Relaxed point defects in NiFe3Si4 (R3)

Each is one defect in a periodic cell, named by the atoms that it adds and removes. Nearby atoms may have rearranged, and its site needn't be the most stable one. Unless it was free, the lattice is the bulk crystal's, which may come from another functional.

As in place of one Fe atom (AsFe26Ni9Si36, net moment 18.9 μB), relaxed in r2SCAN:
72
Lattice="3.1189 -5.4021 -7.7014 3.1189 5.4021 -7.7014 6.2378 0 7.7014" pbc="T T T"
Ni 6.219 -0.032 -14.288
Si 5.627 -1.491 -12.389
Si 5.305 1.215 -12.35
Si 7.786 0.153 -12.323
Fe 7.125 -1.337 -10.615
Fe 4.648 -0.125 -10.609
Fe 6.913 1.429 -10.63
Si 5.277 -2.389 -9.872
Si 8.764 0.337 -9.855
Si 4.676 2.018 -9.835
Si 6.278 0.04 -8.956
Fe 6.955 -2.167 -8.088
Fe 10.221 0.448 -8.091
Fe 3.97 0.532 -8.085
Fe 7.768 1.697 -8.066
Fe 3.81 3.229 -8.066
Fe 4.635 -3.647 -7.994
Si 4.794 -1.411 -7.561
Si 8.392 -0.553 -7.269
Si 5.635 2.16 -7.255
Ni 6.263 0.036 -6.6
Si 6.415 -3.646 -6.418
Si 3.109 1.801 -6.379
Si 9.357 1.793 -6.398
As 3.981 -2.833 -5.79
Fe 7.776 -1.919 -5.509
Fe 3.87 -0.446 -5.529
Fe 10.072 -0.371 -5.5
Fe 7.135 2.289 -5.498
Fe 4.639 3.477 -5.491
Si 7.859 0.227 -4.707
Si 5.265 1.277 -4.705
Si 5.768 -1.307 -4.645
Ni 6.242 -3.582 -4.066
Ni 3.111 1.766 -4.054
Ni 9.379 1.814 -4.06
Si 9.365 -1.803 -3.83
Si 6.246 3.602 -3.813
Si 3.042 -1.767 -3.67
Fe 7.146 -1.312 -2.914
Fe 4.646 -0.12 -2.935
Fe 6.94 1.429 -2.946
Si 7.773 -3.403 -2.188
Si 5.245 -2.352 -2.173
Si 2.508 0.329 -2.127
Si 8.747 0.35 -2.147
Si 4.7 2.004 -2.15
Si 8.386 3.048 -2.138
Ni 9.345 -1.805 -1.512
Ni 6.241 3.593 -1.481
Ni 3.105 -1.796 -1.402
Si 6.239 0.006 -1.255
Fe 6.907 -2.16 -0.396
Fe 4.011 0.462 -0.392
Fe 7.766 1.685 -0.369
Si 8.628 -3.378 0.202
Si 4.683 -1.594 0.442
Si 8.384 -0.55 0.411
Si 5.667 2.135 0.413
Si 7.805 3.794 0.428
Si 2.131 -0.527 0.458
Ni 6.245 -0.013 1.093
Fe 7.843 -1.972 2.181
Fe 3.796 -0.358 2.193
Fe 7.121 2.26 2.206
Si 5.63 -1.46 2.991
Si 7.803 0.183 2.984
Si 5.282 1.23 3.017
Fe 7.12 -1.321 4.761
Fe 4.66 -0.129 4.778
Fe 6.941 1.408 4.781
Si 6.24 -0.038 6.465

As in place of one Ni atom (AsFe27Ni8Si36, net moment 19 μB), relaxed in r2SCAN:
72
Lattice="3.1189 -5.4021 -7.7014 3.1189 5.4021 -7.7014 6.2378 0 7.7014" pbc="T T T"
As 6.376 0.052 -14.078
Si 5.575 -1.592 -12.255
Si 7.985 0.208 -12.212
Si 5.208 1.397 -12.249
Fe 7.136 -1.336 -10.613
Fe 4.638 -0.122 -10.633
Fe 6.939 1.45 -10.616
Si 5.282 -2.371 -9.788
Si 8.744 0.357 -9.8
Si 4.672 1.993 -9.812
Si 6.233 -0.004 -8.954
Fe 6.936 -2.176 -8.066
Fe 4.005 0.461 -8.076
Fe 10.239 0.513 -8.124
Fe 7.754 1.705 -8.074
Fe 3.803 3.221 -8.107
Fe 4.603 -3.784 -8.031
Si 4.695 -1.618 -7.271
Si 8.402 -0.528 -7.283
Si 5.616 2.117 -7.28
Ni 6.239 -0.009 -6.628
Si 6.246 -3.608 -6.394
Si 3.115 1.808 -6.406
Si 9.363 1.807 -6.416
Fe 3.972 -3.179 -5.488
Fe 7.79 -1.889 -5.526
Fe 3.823 -0.379 -5.522
Fe 10.189 -0.349 -5.541
Fe 7.112 2.282 -5.527
Fe 4.614 3.578 -5.508
Si 5.643 -1.452 -4.73
Si 7.803 0.215 -4.734
Si 5.273 1.248 -4.73
Ni 6.275 -3.545 -4.061
Ni 3.141 1.753 -4.052
Ni 9.309 1.804 -4.07
Si 3.135 -1.774 -3.84
Si 9.352 -1.784 -3.849
Si 6.247 3.575 -3.842
Fe 7.13 -1.312 -2.963
Fe 4.652 -0.105 -2.957
Fe 6.938 1.429 -2.965
Si 7.809 -3.383 -2.168
Si 2.509 0.322 -2.151
Si 8.384 3.049 -2.176
Si 5.273 -2.326 -2.147
Si 8.743 0.329 -2.147
Si 4.698 2.003 -2.138
Ni 3.119 -1.817 -1.514
Ni 9.365 -1.803 -1.503
Ni 6.23 3.607 -1.511
Si 6.242 0.011 -1.282
Fe 6.907 -2.131 -0.406
Fe 4.031 0.485 -0.393
Fe 7.763 1.682 -0.399
Si 8.717 -3.159 0.346
Si 2.27 -0.651 0.332
Si 7.777 3.817 0.305
Si 4.709 -1.587 0.423
Si 8.386 -0.532 0.421
Si 5.644 2.147 0.417
Ni 6.242 0.014 1.071
Fe 7.759 -1.909 2.177
Fe 3.822 -0.358 2.182
Fe 7.153 2.289 2.178
Si 5.628 -1.451 2.975
Si 7.802 0.204 2.984
Si 5.295 1.268 2.976
Fe 7.128 -1.338 4.734
Fe 4.628 -0.101 4.726
Fe 6.948 1.432 4.761
Si 6.194 -0.031 6.423

As in place of one Si atom (AsFe27Ni9Si35, net moment 19.4 μB), relaxed in r2SCAN:
72
Lattice="3.1189 -5.4021 -7.7014 3.1189 5.4021 -7.7014 6.2378 0 7.7014" pbc="T T T"
Ni 6.241 0.002 -14.328
Si 5.639 -1.468 -12.419
Si 7.817 0.215 -12.419
Si 5.269 1.259 -12.419
Fe 7.121 -1.336 -10.648
Fe 4.643 -0.091 -10.647
Fe 6.96 1.434 -10.65
Si 5.261 -2.4 -9.876
Si 8.81 0.354 -9.876
Si 4.652 2.051 -9.877
As 6.242 0.002 -8.969
Fe 4.65 -3.704 -8.076
Fe 6.948 -2.172 -8.072
Fe 4.006 0.477 -8.073
Fe 10.247 0.477 -8.076
Fe 7.77 1.699 -8.073
Fe 3.827 3.233 -8.076
Si 4.666 -1.609 -7.242
Si 8.423 -0.556 -7.242
Si 5.633 2.171 -7.242
Ni 6.241 0.002 -6.592
Si 6.244 -3.601 -6.398
Si 3.12 1.801 -6.399
Si 9.36 1.805 -6.398
Fe 4.005 -3.127 -5.502
Fe 7.771 -1.905 -5.503
Fe 3.825 -0.369 -5.503
Fe 10.069 -0.37 -5.502
Fe 7.128 2.28 -5.503
Fe 4.649 3.503 -5.502
Si 5.638 -1.462 -4.702
Si 7.811 0.211 -4.701
Si 5.275 1.256 -4.701
Ni 6.248 -3.596 -4.064
Ni 3.122 1.796 -4.064
Ni 9.354 1.807 -4.064
Si 3.119 -1.794 -3.829
Si 9.358 -1.804 -3.828
Si 6.247 3.604 -3.828
Fe 7.129 -1.324 -2.939
Fe 4.649 -0.103 -2.938
Fe 6.946 1.433 -2.939
Si 7.82 -3.385 -2.144
Si 5.274 -2.338 -2.138
Si 2.519 0.329 -2.144
Si 8.752 0.334 -2.139
Si 4.699 2.01 -2.138
Si 8.385 3.063 -2.144
Ni 3.117 -1.807 -1.492
Ni 9.37 -1.8 -1.492
Ni 6.237 3.612 -1.492
Si 6.241 0.002 -1.262
Fe 6.948 -2.17 -0.377
Fe 4.006 0.475 -0.377
Fe 7.768 1.701 -0.377
Si 8.755 -3.267 0.425
Si 4.695 -1.587 0.424
Si 2.153 -0.54 0.425
Si 8.391 -0.543 0.424
Si 5.639 2.136 0.425
Si 7.816 3.813 0.425
Ni 6.242 0.002 1.072
Fe 7.769 -1.905 2.19
Fe 3.827 -0.368 2.19
Fe 7.128 2.278 2.19
Si 5.637 -1.461 2.984
Si 7.81 0.21 2.983
Si 5.276 1.257 2.984
Fe 7.117 -1.314 4.751
Fe 4.664 -0.099 4.752
Fe 6.942 1.418 4.751
Si 6.241 0.002 6.44
